Relaxed structures from a DFT study of V on Si's site at the Si core of the basal 90° Shockley partial in SiC (P63mc)

They can include metastable forms and reference structures, such as a clean host or a free molecule. Learned potentials proposed many of the starting structures, and made any amorphous part.

The defect in the dipole's cell (C448Si447V, charge +2, net moment 1 μB), relaxed in r2SCAN:
896
Lattice="19.5527 -20.1928 -1.5565 17.7566 20.1928 1.5522 0 0 12.3107" pbc="T T T"
C 8.886 -5.503 -0.066
C 17.574 -17.958 -0.018
Si 19.374 -17.338 -0.013
C 19.455 -15.447 -0.014
Si 15.949 -14.781 -0.015
Si 21.246 -14.824 -0.014
C 15.973 -12.897 -0.015
C 21.283 -12.923 -0.016
Si 14.211 -12.264 -0.015
Si 19.513 -12.287 -0.014
Si 24.852 -12.316 -0.022
C 14.205 -10.395 -0.016
C 19.518 -10.397 -0.013
C 24.862 -10.403 -0.016
Si 12.429 -9.783 -0.018
Si 17.741 -9.763 -0.013
Si 23.079 -9.766 -0.014
Si 28.43 -9.765 -0.018
C 12.409 -7.912 -0.022
C 17.716 -7.872 -0.012
C 23.066 -7.855 -0.01
C 28.434 -7.829 -0.011
Si 8.88 -7.35 -0.039
Si 14.168 -7.278 -0.014
Si 19.484 -7.244 -0.01
Si 24.845 -7.219 -0.011
Si 30.22 -7.196 -0.013
C 14.127 -5.402 -0.01
C 19.431 -5.354 -0.007
C 24.811 -5.309 -0.006
C 30.231 -5.251 -0.011
Si 10.641 -4.884 -0.021
Si 5.404 -4.812 -0.024
Si 15.871 -4.746 -0.007
Si 21.193 -4.716 -0.007
Si 26.591 -4.661 0.006
Si 32.058 -4.672 -0.012
C 10.651 -3.054 -0.01
C 5.485 -2.926 -0.022
C 15.774 -2.856 0.002
C 21.087 -2.818 -0.007
C 32.113 -2.751 -0.013
C 26.518 -2.744 0.032
Si 13.987 -2.252 0.003
Si 3.785 -2.239 0.007
Si 19.265 -2.203 -0.002
Si 24.644 -2.16 0.006
Si 30.316 -2.078 -0.044
C 13.79 -0.364 0.027
C 19.075 -0.317 0.003
C 24.395 -0.267 0.015
C 35.997 -0.299 -0.009
C 4.05 -0.347 0.067
Si 5.931 0.242 0.12
Si 11.993 0.23 0.07
Si 9.406 0.205 1.2
C 8.068 -3.027 1.36
C 8.971 2.096 1.411
C 20.229 -17.979 1.529
C 22.12 -15.467 1.526
C 16.808 -15.426 1.524
Si 23.922 -14.854 1.519
Si 18.59 -14.803 1.524
C 13.329 -12.875 1.524
C 18.623 -12.911 1.524
C 23.953 -12.943 1.519
Si 16.859 -12.276 1.524
Si 22.178 -12.3 1.523
C 11.549 -10.406 1.521
C 16.858 -10.396 1.525
C 22.187 -10.4 1.525
C 27.537 -10.41 1.52
Si 9.772 -9.802 1.518
Si 15.084 -9.77 1.524
Si 20.405 -9.766 1.526
Si 25.757 -9.764 1.523
C 9.762 -7.941 1.507
C 15.06 -7.889 1.523
C 20.385 -7.866 1.529
C 25.754 -7.838 1.529
Si 11.527 -7.32 1.522
Si 16.82 -7.255 1.527
Si 22.158 -7.238 1.529
Si 27.538 -7.197 1.532
C 6.252 -5.456 1.512
C 11.506 -5.461 1.527
C 16.769 -5.37 1.531
C 22.109 -5.34 1.533
C 27.528 -5.263 1.542
Si 8.026 -4.875 1.454
Si 13.238 -4.783 1.528
Si 18.522 -4.729 1.533
Si 23.879 -4.699 1.535
Si 29.33 -4.619 1.533
C 2.88 -2.871 1.538
C 13.166 -2.893 1.541
C 18.413 -2.835 1.537
C 23.774 -2.797 1.539
C 29.332 -2.617 1.538
Si 6.369 -2.358 1.523
Si 11.394 -2.309 1.525
Si 16.609 -2.217 1.542
Si 21.935 -2.192 1.538
Si 33.095 -2.16 1.519
C 1.337 -0.316 1.546
C 21.728 -0.304 1.538
C 33.335 -0.268 1.492
Si 19.911 0.324 1.542
Si 35.159 0.347 1.517
Si 25.177 0.434 1.545
C 3.352 2.193 1.548
C 14.39 2.179 1.55
C 19.746 2.215 1.543
C 25.004 2.286 1.549
Si 5.184 2.795 1.541
Si 10.756 2.757 1.514
Si 16.161 2.822 1.546
Si 21.487 2.86 1.542
Si 31.871 2.917 1.538
C 5.249 4.696 1.533
C 10.691 4.661 1.529
C 16.074 4.713 1.541
C 21.41 4.741 1.543
C 26.684 4.834 1.548
C 31.931 4.796 1.539
Si 7.058 5.305 1.506
Si 12.473 5.316 1.538
Si 17.843 5.355 1.541
Si 23.158 5.393 1.545
Si 28.442 5.467 1.54
C 7.077 7.228 1.524
C 12.445 7.229 1.539
C 17.801 7.25 1.541
C 23.126 7.271 1.541
C 28.431 7.324 1.537
Si 10.655 7.853 1.536
Si 16.014 7.871 1.541
Si 21.346 7.884 1.541
Si 26.655 7.92 1.54
C 10.656 9.776 1.54
C 16.005 9.768 1.541
C 21.33 9.761 1.539
C 26.645 9.777 1.533
Si 14.227 10.405 1.542
Si 19.558 10.395 1.54
Si 24.867 10.384 1.535
C 24.864 12.25 1.531
C 14.244 12.317 1.545
C 19.569 12.286 1.541
Si 16.036 12.933 1.544
Si 21.345 12.898 1.539
C 16.084 14.83 1.546
C 21.384 14.78 1.54
Si 17.885 15.451 1.546
Si 16.244 17.999 1.549
Si 27.426 -2.128 1.572
C 11.157 -0.419 1.591
C 16.402 -0.331 1.559
C 27.261 -0.206 1.637
Si 3.15 0.302 1.564
Si 14.575 0.286 1.583
V 29.716 0.298 1.642
C 30.108 2.303 1.566
Si 26.704 2.99 1.576
C 17.99 17.349 1.552
C 6.742 -0.523 1.755
C 8.275 -0.526 2.468
Si 8.805 -2.356 2.903
Si 8.879 -7.337 3.041
C 8.875 -5.478 3.017
Si 10.614 -4.828 3.047
Si 32.587 0.397 3.038
Si 7.944 2.718 2.969
C 7.956 4.641 3.024
C 17.574 -17.96 3.061
Si 19.372 -17.338 3.066
C 19.453 -15.447 3.064
Si 15.952 -14.778 3.063
Si 21.244 -14.823 3.063
C 15.975 -12.896 3.063
C 21.281 -12.923 3.062
Si 14.211 -12.267 3.064
Si 19.512 -12.288 3.064
Si 24.854 -12.318 3.056
C 14.206 -10.399 3.063
C 19.517 -10.397 3.065
C 24.864 -10.404 3.062
Si 12.432 -9.787 3.06
Si 17.74 -9.765 3.065
Si 23.079 -9.766 3.064
Si 28.43 -9.765 3.061
C 12.416 -7.922 3.056
C 17.715 -7.874 3.066
C 23.067 -7.856 3.068
C 28.434 -7.829 3.07
Si 14.17 -7.279 3.061
Si 19.483 -7.246 3.068
Si 24.845 -7.219 3.069
Si 30.222 -7.199 3.066
C 14.13 -5.403 3.063
C 19.429 -5.355 3.072
C 24.811 -5.309 3.074
C 30.237 -5.257 3.07
Si 5.405 -4.818 3.062
Si 15.87 -4.744 3.07
Si 21.19 -4.718 3.073
Si 26.591 -4.655 3.086
Si 32.071 -4.689 3.067
C 5.49 -2.941 3.07
C 10.572 -2.934 3.055
C 15.771 -2.851 3.079
C 21.079 -2.823 3.076
C 32.147 -2.781 3.065
C 26.517 -2.733 3.103
Si 3.78 -2.248 3.077
Si 13.978 -2.245 3.085
Si 19.261 -2.203 3.077
Si 24.644 -2.168 3.078
Si 30.368 -2.124 3.092
C 3.968 -0.351 3.107
C 13.705 -0.364 3.14
C 19.062 -0.318 3.075
C 24.409 -0.277 3.061
C 30.838 -0.257 3.098
C 35.989 -0.298 3.067
Si 5.765 0.24 3.143
Si 0.502 0.323 3.088
Si 17.255 0.311 3.086
Si 22.551 0.349 3.07
C 6.069 2.13 3.065
C 11.668 2.122 3.085
C 17.082 2.204 3.082
C 22.385 2.235 3.079
C 32.71 2.271 3.074
C 27.537 2.413 3.132
Si 2.49 2.83 3.089
Si 13.458 2.783 3.089
Si 18.836 2.842 3.079
Si 24.108 2.899 3.096
Si 34.495 2.884 3.074
Si 29.287 3.014 3.079
C 13.382 4.683 3.079
C 18.751 4.727 3.079
C 24.054 4.771 3.084
C 29.308 4.858 3.081
Si 9.761 5.278 3.063
Si 15.161 5.336 3.081
Si 20.507 5.371 3.079
Si 25.795 5.441 3.091
Si 31.078 5.45 3.075
C 9.759 7.209 3.073
C 15.124 7.241 3.08
C 20.468 7.258 3.078
C 25.777 7.303 3.079
Si 7.978 7.858 3.067
Si 13.334 7.862 3.08
Si 18.685 7.877 3.079
Si 23.998 7.901 3.078
Si 29.314 7.929 3.077
C 13.329 9.773 3.08
C 18.672 9.764 3.079
C 23.985 9.765 3.075
Si 11.55 10.421 3.078
Si 16.898 10.4 3.08
Si 22.211 10.389 3.077
C 16.914 12.3 3.081
C 22.215 12.268 3.077
C 11.56 12.355 3.082
Si 18.697 12.918 3.081
Si 23.988 12.869 3.07
Si 13.359 12.958 3.08
C 18.746 14.809 3.083
C 13.394 14.868 3.08
Si 20.534 15.427 3.081
Si 15.211 15.473 3.083
C 15.303 17.376 3.084
Si 18.904 17.98 3.091
Si 11.823 0.221 3.187
Si 27.743 0.597 3.302
Si 8.339 0.213 4.291
C 8.054 -3.006 4.494
Si 30.028 0.55 4.5
C 8.798 2.081 4.501
C 20.229 -17.978 4.603
Si 22.04 -17.36 4.607
C 22.119 -15.466 4.6
C 16.804 -15.431 4.601
Si 23.921 -14.852 4.594
Si 18.588 -14.806 4.603
C 13.324 -12.883 4.602
C 18.622 -12.912 4.603
C 23.953 -12.941 4.595
Si 16.858 -12.277 4.603
Si 22.178 -12.299 4.6
C 11.55 -10.404 4.598
C 16.858 -10.396 4.603
C 22.188 -10.399 4.603
C 27.537 -10.412 4.597
Si 9.772 -9.803 4.593
Si 15.084 -9.768 4.601
Si 20.406 -9.765 4.604
Si 25.757 -9.764 4.602
C 9.763 -7.942 4.58
C 15.059 -7.887 4.602
C 20.386 -7.865 4.607
C 25.754 -7.838 4.607
Si 11.525 -7.317 4.586
Si 16.82 -7.254 4.605
Si 22.16 -7.235 4.608
Si 27.536 -7.194 4.613
C 6.253 -5.462 4.594
C 11.504 -5.455 4.58
C 16.768 -5.369 4.609
C 22.113 -5.336 4.612
C 27.523 -5.256 4.624
Si 8.017 -4.866 4.553
Si 13.245 -4.794 4.602
Si 18.52 -4.728 4.611
Si 23.885 -4.692 4.615
Si 29.323 -4.619 4.611
C 2.883 -2.865 4.617
C 13.181 -2.915 4.613
C 18.412 -2.834 4.616
C 23.787 -2.79 4.621
C 29.316 -2.637 4.611
Si 11.413 -2.362 4.625
Si 6.372 -2.299 4.606
Si 16.61 -2.216 4.618
Si 21.935 -2.186 4.614
Si 33.114 -2.169 4.602
C 1.352 -0.317 4.636
C 16.415 -0.33 4.625
C 21.702 -0.302 4.594
C 33.353 -0.274 4.596
Si 14.601 0.288 4.641
Si 19.896 0.325 4.609
Si 35.165 0.344 4.611
Si 25.135 0.384 4.632
C 3.366 2.187 4.631
C 14.406 2.182 4.623
C 19.736 2.216 4.616
C 24.979 2.273 4.637
C 30.111 2.375 4.619
Si 10.687 2.684 4.598
Si 5.204 2.78 4.625
Si 16.169 2.825 4.621
Si 21.476 2.862 4.616
Si 31.892 2.942 4.614
C 10.658 4.62 4.609
C 5.257 4.685 4.613
C 16.079 4.714 4.619
C 21.406 4.744 4.616
C 26.671 4.84 4.639
C 31.934 4.806 4.614
Si 7.066 5.291 4.585
Si 12.456 5.296 4.615
Si 17.846 5.356 4.619
Si 23.151 5.405 4.616
Si 28.432 5.461 4.626
C 7.08 7.22 4.602
C 12.437 7.218 4.616
C 17.803 7.251 4.618
C 23.123 7.279 4.614
C 28.43 7.322 4.618
Si 10.653 7.853 4.612
Si 16.016 7.871 4.618
Si 21.344 7.886 4.617
Si 26.654 7.919 4.618
C 10.655 9.776 4.615
C 16.006 9.768 4.618
C 21.329 9.763 4.616
C 26.643 9.775 4.609
Si 14.228 10.408 4.617
Si 19.557 10.395 4.618
Si 24.867 10.386 4.612
C 14.244 12.319 4.618
C 19.568 12.286 4.619
C 24.864 12.254 4.608
Si 16.036 12.933 4.619
Si 21.344 12.897 4.617
C 16.084 14.831 4.62
C 21.383 14.778 4.618
Si 17.885 15.452 4.622
C 17.99 17.352 4.628
Si 16.242 17.998 4.624
Si 27.385 -2.083 4.662
C 6.591 -0.403 4.686
Si 3.178 0.297 4.663
Si 26.674 2.993 4.671
C 11.027 -0.532 4.836
C 26.974 -0.219 4.777
C 9.483 -0.553 5.511
Si 8.972 -2.385 5.968
C 17.577 -17.962 6.135
Si 19.374 -17.339 6.141
C 19.455 -15.449 6.141
Si 15.945 -14.787 6.14
Si 21.246 -14.825 6.141
C 15.971 -12.9 6.14
C 21.283 -12.923 6.14
Si 14.21 -12.265 6.139
Si 19.513 -12.288 6.141
Si 24.852 -12.316 6.134
C 14.204 -10.396 6.139
C 19.518 -10.397 6.142
C 24.863 -10.403 6.14
Si 12.429 -9.782 6.137
Si 17.741 -9.764 6.141
Si 23.081 -9.763 6.142
Si 28.431 -9.769 6.137
C 12.409 -7.912 6.133
C 17.716 -7.872 6.143
C 23.07 -7.851 6.146
C 28.437 -7.837 6.144
Si 8.88 -7.35 6.116
Si 14.168 -7.277 6.141
Si 19.484 -7.244 6.146
Si 24.851 -7.212 6.147
Si 30.228 -7.211 6.136
C 8.886 -5.503 6.089
C 14.127 -5.402 6.145
C 19.43 -5.353 6.149
C 30.25 -5.288 6.131
Si 10.641 -4.884 6.134
Si 5.404 -4.812 6.131
Si 15.871 -4.746 6.149
Si 32.073 -4.691 6.14
C 10.651 -3.054 6.145
C 5.484 -2.926 6.134
C 32.15 -2.779 6.133
Si 30.366 -2.124 6.13
C 24.259 -0.275 6.12
C 36.002 -0.302 6.145
C 30.623 -0.225 6.078
Si 22.501 0.346 6.138
Si 32.511 0.382 6.118
C 11.695 2.123 6.141
C 32.694 2.261 6.146
Si 7.955 2.721 6.088
C 7.96 4.644 6.123
Si 9.762 5.281 6.143
C 9.76 7.211 6.15
Si 7.978 7.858 6.144
Si 23.988 12.866 6.149
C 24.822 -5.295 6.155
Si 21.191 -4.715 6.151
Si 26.607 -4.632 6.181
C 15.774 -2.855 6.158
C 21.08 -2.817 6.154
C 26.559 -2.684 6.231
Si 13.988 -2.252 6.159
Si 3.784 -2.239 6.163
Si 19.261 -2.201 6.156
Si 24.636 -2.136 6.174
C 13.791 -0.364 6.184
C 4.048 -0.347 6.223
C 19.066 -0.314 6.16
Si 11.994 0.23 6.226
Si 0.498 0.324 6.163
Si 17.247 0.312 6.17
C 6.099 2.139 6.181
C 17.079 2.204 6.163
C 22.36 2.239 6.153
C 27.521 2.368 6.214
Si 13.472 2.795 6.153
Si 18.835 2.84 6.16
Si 24.071 2.934 6.155
Si 34.487 2.876 6.152
Si 29.266 2.967 6.181
C 13.387 4.689 6.155
C 18.751 4.727 6.158
C 24.038 4.798 6.153
C 29.298 4.828 6.163
Si 15.165 5.339 6.156
Si 20.508 5.37 6.158
Si 31.068 5.438 6.157
Si 25.785 5.454 6.17
C 15.126 7.242 6.156
C 20.469 7.258 6.157
C 25.773 7.314 6.159
Si 13.335 7.861 6.154
Si 18.686 7.877 6.157
Si 23.995 7.904 6.156
Si 29.314 7.932 6.154
C 13.332 9.77 6.155
C 18.672 9.764 6.157
C 23.982 9.768 6.152
Si 11.552 10.416 6.154
Si 16.897 10.4 6.157
Si 22.209 10.39 6.155
C 11.565 12.343 6.154
C 16.913 12.301 6.158
C 22.214 12.268 6.155
Si 18.696 12.919 6.158
Si 13.362 12.952 6.158
C 18.746 14.81 6.16
C 13.402 14.858 6.158
Si 20.534 15.43 6.16
Si 15.216 15.469 6.16
C 15.316 17.37 6.162
Si 18.906 17.98 6.17
Si 5.931 0.242 6.276
Si 27.19 0.557 6.509
Si 9.407 0.205 7.355
C 8.068 -3.027 7.515
Si 8.025 -4.875 7.609
C 33.35 -0.279 7.65
Si 25.097 0.532 7.568
C 8.971 2.096 7.566
C 20.227 -17.979 7.685
C 22.119 -15.468 7.681
C 16.809 -15.428 7.677
Si 23.921 -14.854 7.674
Si 18.59 -14.804 7.678
C 13.329 -12.873 7.678
C 18.623 -12.911 7.679
C 23.953 -12.943 7.674
Si 16.86 -12.275 7.678
Si 22.178 -12.299 7.678
C 11.549 -10.404 7.677
C 16.859 -10.394 7.679
C 22.188 -10.398 7.68
C 27.538 -10.413 7.675
Si 9.772 -9.801 7.674
Si 15.084 -9.769 7.678
Si 20.406 -9.765 7.681
Si 25.757 -9.764 7.678
C 9.762 -7.94 7.663
C 15.06 -7.889 7.678
C 20.387 -7.864 7.684
C 25.757 -7.839 7.684
Si 11.527 -7.319 7.678
Si 16.82 -7.254 7.682
Si 22.161 -7.233 7.685
Si 27.542 -7.201 7.685
C 6.252 -5.456 7.668
C 11.506 -5.461 7.682
C 16.769 -5.369 7.687
C 22.112 -5.336 7.689
C 27.548 -5.275 7.694
Si 13.238 -4.783 7.684
Si 18.521 -4.727 7.689
Si 23.882 -4.689 7.691
Si 29.373 -4.666 7.684
C 2.879 -2.871 7.694
C 13.167 -2.893 7.697
C 18.412 -2.833 7.695
C 23.773 -2.79 7.696
C 29.443 -2.764 7.683
Si 6.368 -2.358 7.679
Si 11.394 -2.309 7.68
Si 16.609 -2.216 7.7
Si 21.935 -2.183 7.694
Si 33.109 -2.174 7.678
Si 27.652 -2.106 7.742
C 11.157 -0.419 7.747
C 1.334 -0.317 7.705
C 16.405 -0.33 7.719
C 21.713 -0.298 7.696
Si 3.149 0.302 7.721
Si 14.577 0.287 7.741
Si 19.905 0.327 7.702
Si 35.161 0.342 7.674
Si 29.932 0.406 7.666
C 3.351 2.193 7.704
C 14.392 2.18 7.706
C 19.738 2.217 7.699
C 30.089 2.295 7.702
C 24.923 2.381 7.703
Si 5.184 2.795 7.697
Si 10.757 2.758 7.669
Si 16.163 2.822 7.702
Si 21.478 2.863 7.697
Si 31.866 2.907 7.693
Si 26.663 3.012 7.735
C 5.249 4.695 7.688
C 10.691 4.661 7.684
C 16.076 4.713 7.697
C 21.407 4.744 7.699
C 31.925 4.786 7.692
C 26.67 4.857 7.716
Si 7.058 5.305 7.661
Si 12.473 5.316 7.693
Si 17.845 5.354 7.698
Si 23.152 5.404 7.701
Si 28.43 5.475 7.695
C 7.078 7.228 7.679
C 12.446 7.229 7.694
C 17.803 7.25 7.696
C 23.124 7.28 7.697
C 28.429 7.331 7.691
Si 10.656 7.852 7.69
Si 16.015 7.871 7.696
Si 21.344 7.886 7.696
Si 26.653 7.926 7.695
C 10.657 9.775 7.693
C 16.006 9.767 7.696
C 21.328 9.763 7.694
C 26.643 9.781 7.688
Si 14.228 10.404 7.696
Si 19.557 10.396 7.696
Si 24.865 10.385 7.691
C 14.244 12.315 7.697
C 19.567 12.287 7.697
C 24.863 12.25 7.687
Si 16.035 12.931 7.698
Si 21.344 12.899 7.694
C 16.085 14.828 7.699
C 21.383 14.78 7.695
Si 17.885 15.45 7.701
C 17.993 17.348 7.706
Si 16.247 17.995 7.703
C 28.171 -0.245 7.849
C 6.742 -0.523 7.911
C 8.275 -0.526 8.623
Si 8.805 -2.356 9.058
C 30.815 -0.248 9.143
Si 7.944 2.718 9.125
C 17.57 -17.959 9.217
Si 19.369 -17.338 9.221
C 19.453 -15.447 9.218
Si 15.96 -14.769 9.216
Si 21.244 -14.823 9.218
C 15.98 -12.89 9.218
C 21.281 -12.922 9.217
Si 14.214 -12.265 9.218
Si 19.512 -12.287 9.218
Si 24.854 -12.318 9.211
C 14.207 -10.397 9.218
C 19.518 -10.396 9.22
C 24.864 -10.405 9.217
Si 12.432 -9.787 9.215
Si 17.74 -9.764 9.219
Si 23.081 -9.764 9.219
Si 28.431 -9.768 9.216
C 12.416 -7.922 9.212
C 17.716 -7.873 9.221
C 23.07 -7.851 9.223
C 28.437 -7.836 9.224
Si 8.88 -7.337 9.197
Si 14.17 -7.278 9.216
Si 19.484 -7.244 9.223
Si 24.851 -7.213 9.222
Si 30.227 -7.21 9.228
C 8.875 -5.478 9.172
C 14.13 -5.403 9.218
C 19.431 -5.353 9.227
C 24.823 -5.298 9.224
C 30.251 -5.288 9.236
Si 5.405 -4.818 9.217
Si 10.614 -4.828 9.202
Si 15.87 -4.744 9.226
Si 21.192 -4.714 9.228
Si 32.077 -4.696 9.226
Si 26.609 -4.642 9.218
C 5.49 -2.941 9.225
C 10.572 -2.934 9.21
C 15.77 -2.851 9.235
C 21.082 -2.818 9.233
C 32.166 -2.796 9.23
C 26.564 -2.705 9.21
Si 3.779 -2.248 9.233
Si 13.978 -2.246 9.241
Si 19.264 -2.202 9.235
Si 24.678 -2.135 9.2
Si 30.401 -2.114 9.213
C 19.075 -0.316 9.242
C 35.981 -0.298 9.231
C 24.434 -0.246 9.17
Si 0.497 0.323 9.247
Si 17.261 0.312 9.248
Si 22.574 0.357 9.213
Si 32.561 0.372 9.2
C 6.068 2.13 9.22
C 11.668 2.122 9.241
C 17.085 2.204 9.24
C 22.371 2.24 9.239
C 32.715 2.262 9.221
Si 2.488 2.83 9.245
Si 13.459 2.783 9.245
Si 18.838 2.841 9.238
Si 24.08 2.931 9.249
Si 34.493 2.879 9.224
Si 29.289 3.023 9.229
C 7.956 4.641 9.179
C 13.383 4.683 9.235
C 18.752 4.727 9.237
C 29.307 4.864 9.226
Si 9.762 5.278 9.218
Si 15.162 5.336 9.237
Si 20.509 5.37 9.238
Si 25.786 5.458 9.248
Si 31.079 5.452 9.229
C 9.76 7.209 9.228
C 15.125 7.24 9.235
C 20.469 7.258 9.236
C 25.774 7.316 9.238
Si 7.978 7.858 9.222
Si 13.335 7.861 9.235
Si 18.686 7.877 9.235
Si 23.995 7.905 9.237
Si 29.315 7.931 9.231
C 13.331 9.771 9.236
C 18.672 9.765 9.235
C 23.982 9.768 9.232
Si 11.552 10.417 9.234
Si 16.897 10.4 9.235
Si 22.209 10.39 9.233
C 11.563 12.345 9.237
C 16.912 12.301 9.237
C 22.213 12.269 9.232
Si 18.695 12.918 9.237
Si 23.987 12.869 9.225
Si 13.361 12.952 9.237
C 18.745 14.809 9.239
C 13.4 14.857 9.237
Si 20.533 15.427 9.237
Si 15.214 15.468 9.239
C 15.315 17.369 9.24
Si 18.903 17.979 9.247
C 3.967 -0.351 9.263
C 13.705 -0.364 9.296
Si 5.764 0.24 9.299
Si 11.823 0.221 9.342
C 27.539 2.388 9.267
C 24.043 4.797 9.252
Si 27.884 0.579 9.501
Si 8.339 0.214 10.446
C 8.054 -3.006 10.649
Si 29.98 0.575 10.576
Si 23.921 -14.852 10.749
C 23.952 -12.941 10.75
Si 9.773 -9.803 10.749
C 9.764 -7.942 10.736
Si 11.526 -7.317 10.742
C 6.253 -5.462 10.749
C 11.504 -5.455 10.735
Si 8.017 -4.866 10.708
C 29.31 -2.631 10.745
C 8.798 2.082 10.656
Si 7.065 5.291 10.741
C 20.227 -17.977 10.759
Si 22.039 -17.36 10.763
C 22.119 -15.465 10.756
C 16.807 -15.426 10.757
Si 18.589 -14.804 10.758
C 13.328 -12.878 10.757
C 18.624 -12.911 10.758
Si 16.861 -12.273 10.758
Si 22.178 -12.299 10.755
C 11.55 -10.405 10.754
C 16.859 -10.393 10.759
C 22.187 -10.399 10.757
C 27.537 -10.412 10.753
Si 15.084 -9.768 10.757
Si 20.406 -9.764 10.759
Si 25.757 -9.764 10.756
C 15.059 -7.887 10.757
C 20.387 -7.863 10.761
C 25.754 -7.839 10.761
Si 16.82 -7.254 10.76
Si 22.162 -7.233 10.762
Si 27.536 -7.195 10.761
C 16.768 -5.37 10.764
C 22.118 -5.332 10.764
C 27.523 -5.26 10.768
Si 13.245 -4.794 10.757
Si 18.521 -4.728 10.766
Si 23.891 -4.686 10.761
Si 29.322 -4.614 10.755
C 2.882 -2.865 10.774
C 13.181 -2.915 10.768
C 18.412 -2.835 10.772
C 23.804 -2.775 10.756
Si 11.413 -2.362 10.78
Si 6.373 -2.299 10.761
Si 16.611 -2.217 10.774
Si 21.952 -2.185 10.764
Si 33.103 -2.163 10.765
Si 27.38 -2.114 10.79
C 6.591 -0.403 10.841
C 1.35 -0.317 10.793
C 16.416 -0.331 10.782
C 21.759 -0.298 10.767
C 26.926 -0.259 10.841
C 33.324 -0.269 10.771
Si 3.177 0.297 10.819
Si 14.601 0.288 10.797
Si 19.923 0.326 10.775
Si 35.146 0.347 10.775
Si 25.153 0.393 10.756
C 3.365 2.187 10.787
C 14.407 2.182 10.779
C 19.743 2.216 10.779
C 24.988 2.279 10.777
C 30.159 2.412 10.753
Si 10.687 2.685 10.753
Si 5.203 2.78 10.78
Si 16.17 2.825 10.778
Si 21.483 2.859 10.779
Si 26.682 3.001 10.778
Si 31.909 2.959 10.757
C 10.658 4.62 10.764
C 5.256 4.685 10.768
C 16.079 4.714 10.775
C 21.408 4.742 10.779
C 26.676 4.844 10.786
C 31.949 4.822 10.765
Si 12.456 5.296 10.77
Si 17.846 5.356 10.775
Si 23.152 5.405 10.784
Si 28.439 5.462 10.775
C 7.08 7.22 10.757
C 12.438 7.218 10.771
C 17.803 7.251 10.774
C 23.123 7.279 10.779
C 28.432 7.323 10.773
Si 10.654 7.853 10.768
Si 16.016 7.871 10.774
Si 21.344 7.887 10.775
Si 26.655 7.922 10.775
C 10.657 9.775 10.773
C 16.006 9.768 10.774
C 21.328 9.763 10.772
C 26.644 9.777 10.766
Si 14.228 10.407 10.775
Si 19.556 10.395 10.774
Si 24.867 10.387 10.768
C 14.243 12.319 10.778
C 19.567 12.286 10.775
C 24.864 12.255 10.764
Si 16.035 12.933 10.777
Si 21.343 12.898 10.772
C 16.083 14.83 10.78
C 21.382 14.778 10.774
Si 17.884 15.452 10.779
C 17.989 17.352 10.786
Si 16.24 17.997 10.784
C 11.026 -0.532 10.991
C 9.483 -0.553 11.666
Si 8.972 -2.385 12.123
C 30.542 -0.186 12.196
Si 7.955 2.721 12.244
Si 0.495 0.325 12.319
Si 17.251 0.311 12.324
Si 22.562 0.349 12.321
Si 32.468 0.411 12.292
Si 27.576 0.571 12.321
C 6.099 2.139 12.336
C 11.694 2.123 12.296
C 17.082 2.203 12.319
C 22.387 2.235 12.318
C 32.697 2.277 12.303
C 27.557 2.377 12.321
Si 13.471 2.795 12.308
Si 18.837 2.839 12.317
Si 24.109 2.902 12.313
Si 34.488 2.881 12.308
Si 29.326 2.973 12.317
C 7.96 4.644 12.279
C 13.387 4.689 12.31
C 18.751 4.726 12.315
C 24.054 4.773 12.319
C 29.313 4.833 12.316
Si 9.762 5.281 12.298
Si 15.164 5.339 12.311
Si 20.508 5.369 12.315
Si 25.793 5.446 12.322
Si 31.082 5.445 12.308
C 9.76 7.211 12.305
C 15.126 7.242 12.312
C 20.468 7.257 12.314
C 25.776 7.307 12.315
Si 7.978 7.858 12.3
Si 13.335 7.861 12.309
Si 18.685 7.877 12.313
Si 23.998 7.903 12.314
Si 29.316 7.931 12.309
C 13.331 9.771 12.312
C 18.672 9.764 12.313
C 23.984 9.767 12.308
Si 11.552 10.417 12.314
Si 16.897 10.4 12.313
Si 22.211 10.389 12.31
C 11.564 12.345 12.321
C 16.913 12.301 12.315
C 22.214 12.268 12.31
Si 18.696 12.919 12.314
Si 23.988 12.866 12.305
Si 13.361 12.955 12.32
C 18.745 14.81 12.316
C 13.399 14.861 12.325
Si 20.534 15.43 12.316
Si 15.212 15.472 12.32
C 15.309 17.374 12.325
Si 18.905 17.981 12.327
